Relaxed point defects in LaTaHfO6 (P212121)

Each is one defect in a periodic cell, named by the atoms that it adds and removes. Nearby atoms may have rearranged, and its site needn't be the most stable one. Unless it was free, the lattice is the bulk crystal's, which may come from another functional.

F in place of one O atom (FHf8La8O47Ta8, charge -1), loosely relaxed in r2SCAN:
72
Lattice="0 7.7289 -5.5093 0 7.7289 5.5093 11.3157 0 0" pbc="T T T"
O 3.566 7.119 -4.568
Hf 9.596 7.729 -4.514
Ta 1.797 7.697 -4.169
La 5.365 5.756 -3.895
O 9.699 5.763 -3.843
O 7.958 8.172 -3.489
O 1.315 5.908 -3.369
F 10.983 8.058 -2.851
O 10.984 11.333 -2.849
O 5.401 8.006 -2.636
O 5.445 11.323 -2.631
O 7.086 5.727 -2.184
O 2.48 8.192 -2.241
O 2.322 3.44 -2.033
O 2.302 11.17 -2.01
O 4.085 5.819 -1.69
Ta 7.271 3.875 -1.568
La 10.875 5.775 -1.602
Hf 7.306 7.692 -1.611
Ta 7.257 11.623 -1.61
Ta 4.038 7.75 -1.222
La 0.641 1.863 -1.134
O 7.306 1.968 -1.063
Hf 4.046 3.834 -1.119
La 0.529 9.704 -1.142
O 7.291 9.706 -1.098
Hf 4.025 11.561 -1.102
O 9.048 7.254 -0.759
O 8.924 4.295 -0.636
O 8.874 12.053 -0.63
O 4.27 1.887 -0.456
O 4.274 9.593 -0.543
O 6.005 4.15 -0.085
O 5.866 7.446 -0.109
O 6.002 11.848 -0.111
O 5.891 15.195 -0.101
O 0.314 7.485 0.023
O 0.221 4.14 0.113
O 0.206 11.885 0.095
O 0.227 15.163 0.108
O 9.961 1.965 0.529
O 3.177 7.255 0.513
O 9.948 9.731 0.489
O 3.355 4.335 0.729
O 3.4 12.021 0.765
O 1.588 9.659 1.04
Ta 9.736 3.805 1.145
Hf 9.671 7.778 1.097
O 1.542 1.916 1.196
La 6.123 1.908 1.158
La 6.072 9.615 1.152
Ta 9.733 11.555 1.162
Hf 1.643 3.929 1.637
La 5.123 5.846 1.642
O 9.707 5.751 1.628
Ta 1.604 7.73 1.569
Hf 1.654 11.689 1.627
O 7.943 8.203 1.983
O 8.107 3.407 2.119
O 8.105 11.155 2.131
O 1.362 5.877 2.217
O 11.103 8.02 2.603
O 11.005 11.315 2.641
O 5.297 8.011 2.875
O 5.493 11.281 2.903
O 7.011 5.731 3.246
O 2.536 8.231 3.171
Hf 7.186 7.698 3.829
La 10.827 5.809 3.865
O 3.977 5.852 3.914
Ta 3.908 7.745 4.547
O 8.946 7.233 4.727

F in place of one O atom (FHf16La16O95Ta16, charge +1), loosely relaxed in r2SCAN:
144
Lattice="0 -7.7289 -11.0186 0 7.7289 -11.0186 11.3157 -7.7289 0" pbc="T T T"
O 0.334 -0.284 -21.932
Ta 1.597 -0.051 -20.44
O 8.106 -4.305 -19.908
O 1.376 -1.865 -19.769
O 11.122 -7.434 -19.407
O 5.459 -4.146 -19.166
O 2.437 0.465 -18.669
O 4.025 -1.887 -18.207
La 10.819 -9.649 -18.12
Ta 7.237 -3.833 -18.122
Hf 4.008 -3.901 -17.662
Ta 4.064 0.033 -17.695
La 0.459 1.942 -17.658
O 7.275 -5.752 -17.615
O 9.014 -8.187 -17.259
O 8.882 -3.412 -17.161
O 4.267 -5.856 -17.068
O 5.854 -0.284 -16.651
O 5.977 -3.584 -16.632
O 0.201 -3.581 -16.405
O 0.323 -0.277 -16.424
O 9.935 -5.737 -16.004
O 3.222 -0.444 -15.907
O 3.356 -3.403 -15.807
Hf 9.66 -7.687 -15.402
La 6.11 -5.805 -15.384
Ta 9.704 -3.899 -15.366
O 1.614 1.892 -15.432
O 9.691 -9.702 -14.862
Hf 1.646 -3.823 -14.895
O 9.689 -1.973 -14.876
La 5.184 -1.943 -14.918
Ta 1.597 -0.035 -14.937
O 7.945 -7.261 -14.505
O 8.08 -4.31 -14.404
O 1.376 -1.874 -14.296
O 10.983 -11.869 -13.877
O 11.106 -7.446 -13.897
O 10.98 -4.136 -13.88
O 5.329 -7.448 -13.671
O 5.449 -4.148 -13.651
O 5.319 0.285 -13.671
O 7.036 -9.716 -13.243
O 7.03 -1.986 -13.248
O 2.43 -7.284 -13.15
O 2.425 0.451 -13.142
O 2.292 -4.332 -13.04
O 2.289 3.403 -13.045
O 4.028 -1.887 -12.678
Ta 7.251 -11.559 -12.609
La 10.86 -9.653 -12.631
Hf 7.305 -7.765 -12.646
Ta 7.246 -3.829 -12.611
La 10.843 -1.916 -12.632
Hf 7.3 -0.037 -12.646
Ta 4.063 -7.694 -12.183
La 0.448 -5.796 -12.2
Ta 4.064 0.034 -12.189
La 0.427 1.959 -12.226
O 7.283 -5.751 -12.103
Hf 4.009 -3.905 -12.146
O 7.283 1.977 -12.101
Hf 4.008 3.825 -12.143
O 9.022 -0.453 -11.751
O 9.031 -8.185 -11.748
O 8.888 -11.144 -11.638
O 8.884 -3.423 -11.646
O 4.276 -5.853 -11.534
O 4.268 1.874 -11.529
O 5.983 -11.317 -11.119
O 5.861 -8.01 -11.141
O 5.978 -3.587 -11.121
O 5.853 -0.28 -11.142
O 0.222 -3.572 -10.893
O 0.362 -0.28 -10.91
O 0.209 4.16 -10.901
O 9.963 -13.464 -10.49
O 9.976 -5.742 -10.488
O 3.22 -8.184 -10.389
O 3.213 -0.455 -10.372
O 3.343 -3.391 -10.285
O 3.356 4.345 -10.289
O 1.647 -5.852 -9.969
O 1.668 1.93 -9.986
Ta 9.726 -11.625 -9.859
Hf 9.683 -7.692 -9.897
La 6.13 -5.808 -9.878
Ta 9.725 -3.896 -9.857
Hf 9.676 0.041 -9.893
La 6.125 1.923 -9.879
Ta 1.62 0.141 -9.472
La 5.203 -9.668 -9.413
Hf 1.652 -3.945 -9.427
O 9.703 -1.975 -9.352
La 5.197 -1.943 -9.412
Hf 1.639 3.971 -9.385
O 9.725 -9.699 -9.34
O 7.972 -7.267 -8.994
O 7.959 0.469 -8.998
O 8.098 -4.312 -8.894
F 1.403 -1.905 -8.776
O 11.017 -11.856 -8.37
O 11.168 -7.472 -8.4
O 11.001 -4.146 -8.369
O 5.337 -7.45 -8.165
O 5.332 0.278 -8.168
O 5.457 -4.147 -8.148
O 7.04 -9.716 -7.741
O 7.035 -1.987 -7.746
O 2.43 0.422 -7.665
O 2.3 3.38 -7.559
O 2.293 -4.313 -7.547
O 4.018 -1.89 -7.198
La 10.781 -9.659 -7.069
Hf 7.293 -7.762 -7.141
Ta 7.249 -3.83 -7.105
Hf 7.301 -0.036 -7.147
Ta 4.076 0.025 -6.671
O 7.279 -5.751 -6.599
Hf 4.016 -3.902 -6.639
La 0.458 1.949 -6.631
O 9.017 -8.19 -6.242
O 8.879 -3.414 -6.137
O 4.275 -5.852 -6.041
O 5.979 -3.58 -5.616
O 5.849 -0.288 -5.64
O 0.197 -3.578 -5.392
O 0.321 -0.281 -5.411
O 9.935 -5.737 -4.987
O 3.221 -0.45 -4.889
O 3.362 -3.397 -4.783
Hf 9.662 -7.679 -4.377
La 6.116 -5.801 -4.37
O 1.616 1.888 -4.421
Ta 9.711 -3.894 -4.347
Hf 1.649 -3.816 -3.887
La 5.193 -1.944 -3.89
Ta 1.597 -0.038 -3.922
O 7.944 -7.262 -3.485
O 8.085 -4.31 -3.381
O 1.369 -1.874 -3.279
O 11.106 -7.446 -2.879
O 5.454 -4.148 -2.628
O 4.034 -1.888 -1.666

F in place of one O atom (FHf8La8O47Ta8, charge +1), loosely relaxed in HSE06:
72
Lattice="0 7.7289 -5.5093 0 7.7289 5.5093 11.3157 0 0" pbc="T T T"
O 3.198 7.275 -4.904
Hf 9.665 7.778 -4.372
La 5.203 5.777 -3.89
O 9.713 5.753 -3.85
Ta 1.595 7.676 -3.919
O 7.949 8.189 -3.478
O 1.37 5.867 -3.252
O 11.118 8.018 -2.879
O 11.014 11.346 -2.867
O 5.332 7.994 -2.652
O 5.462 11.308 -2.634
O 7.033 5.732 -2.216
O 2.444 8.184 -2.156
O 2.294 3.38 -2.052
O 2.286 11.144 -2.047
O 4.032 5.838 -1.67
Ta 7.24 3.891 -1.587
La 10.828 5.81 -1.601
Hf 7.299 7.686 -1.625
Ta 7.237 11.619 -1.589
Ta 4.066 7.755 -1.179
La 0.42 9.696 -1.185
La 0.44 1.942 -1.15
O 7.269 1.974 -1.083
Hf 4.007 3.816 -1.139
O 7.271 9.704 -1.082
Hf 4.009 11.547 -1.128
O 9.028 7.278 -0.723
O 8.87 4.307 -0.607
O 8.872 12.029 -0.611
O 4.268 1.861 -0.54
O 4.271 9.594 -0.527
O 5.97 4.124 -0.104
O 5.844 7.451 -0.125
O 5.973 11.86 -0.105
O 5.84 15.172 -0.129
O 0.214 4.151 0.122
O 0.352 7.46 0.113
O 0.198 11.886 0.119
O 0.321 15.178 0.106
O 9.96 1.999 0.537
O 9.973 9.72 0.541
O 3.196 7.276 0.623
O 3.342 4.325 0.72
O 3.354 12.069 0.72
O 1.652 9.655 1.033
O 1.627 1.875 1.053
La 6.12 1.911 1.133
Hf 9.672 7.768 1.127
La 6.121 9.644 1.135
Ta 9.713 3.837 1.159
Ta 9.714 11.558 1.175
Ta 1.623 7.87 1.538
Hf 1.653 3.787 1.585
La 5.197 5.777 1.612
Hf 1.64 11.698 1.633
O 9.733 5.757 1.671
O 7.965 8.188 2.03
O 8.115 3.427 2.144
O 8.104 11.149 2.144
F 1.399 5.828 2.231
O 11.173 7.976 2.616
O 10.999 11.323 2.649
O 5.339 7.992 2.855
O 5.461 11.313 2.876
O 7.036 5.732 3.286
O 2.44 8.142 3.336
O 4.03 5.834 3.822
Hf 7.294 7.689 3.875
La 10.756 5.801 3.954
Ta 4.073 7.747 4.34
O 9.019 7.276 4.783

F in place of one O atom (FHf8La8O47Ta8, atomic moments summing to 0.8 μB), loosely relaxed in HSE06:
72
Lattice="0 7.7289 -5.5093 0 7.7289 5.5093 11.3157 0 0" pbc="T T T"
O 3.218 7.275 -4.875
Hf 9.671 7.774 -4.376
La 5.196 5.791 -3.88
Ta 1.6 7.663 -3.903
O 9.703 5.753 -3.834
O 7.956 8.196 -3.484
O 1.373 5.855 -3.254
O 11.119 8.007 -2.881
O 11.011 11.342 -2.878
O 5.342 7.988 -2.644
O 5.466 11.315 -2.642
O 7.03 5.726 -2.225
O 2.32 3.36 -2.08
O 2.443 8.178 -2.145
O 2.294 11.154 -2.055
O 4.04 5.834 -1.662
Ta 7.234 3.89 -1.586
La 10.838 5.816 -1.583
Hf 7.274 7.686 -1.638
Ta 7.237 11.624 -1.597
La 0.492 1.904 -1.183
La 0.414 9.686 -1.178
O 7.273 1.976 -1.078
Hf 4.015 3.821 -1.139
Ta 4.046 7.752 -1.117
O 7.275 9.709 -1.095
Hf 4.013 11.554 -1.131
O 8.995 7.257 -0.734
O 8.871 4.3 -0.619
O 8.864 12.035 -0.611
O 4.286 1.874 -0.515
O 4.31 9.613 -0.548
O 5.971 4.134 -0.102
O 5.862 7.445 -0.113
O 5.986 11.862 -0.106
O 5.871 15.163 -0.104
O 0.217 4.139 0.11
O 0.269 7.493 0.091
O 0.18 11.905 0.11
O 0.325 15.163 0.112
O 9.966 1.987 0.521
O 9.941 9.728 0.539
O 3.244 7.326 0.631
O 3.335 4.331 0.716
O 3.364 12.085 0.715
O 1.665 9.704 0.905
O 1.63 1.866 1.061
La 6.115 1.905 1.143
Ta 9.718 3.823 1.144
Hf 9.666 7.757 1.105
La 6.128 9.638 1.131
Ta 9.717 11.562 1.174
Hf 1.646 3.787 1.581
La 5.178 5.798 1.618
Ta 1.566 7.908 1.586
Hf 1.642 11.668 1.604
O 9.716 5.74 1.652
O 7.953 8.192 2.03
O 8.119 3.419 2.136
O 8.101 11.152 2.145
F 1.371 5.816 2.24
O 11.102 7.961 2.644
O 11.007 11.314 2.638
O 5.34 8.007 2.872
O 5.463 11.303 2.873
O 7.041 5.736 3.277
O 2.451 8.071 3.415
O 4.068 5.83 3.836
La 10.743 5.798 3.934
Hf 7.289 7.691 3.878
Ta 4.072 7.758 4.362
O 9.011 7.264 4.791
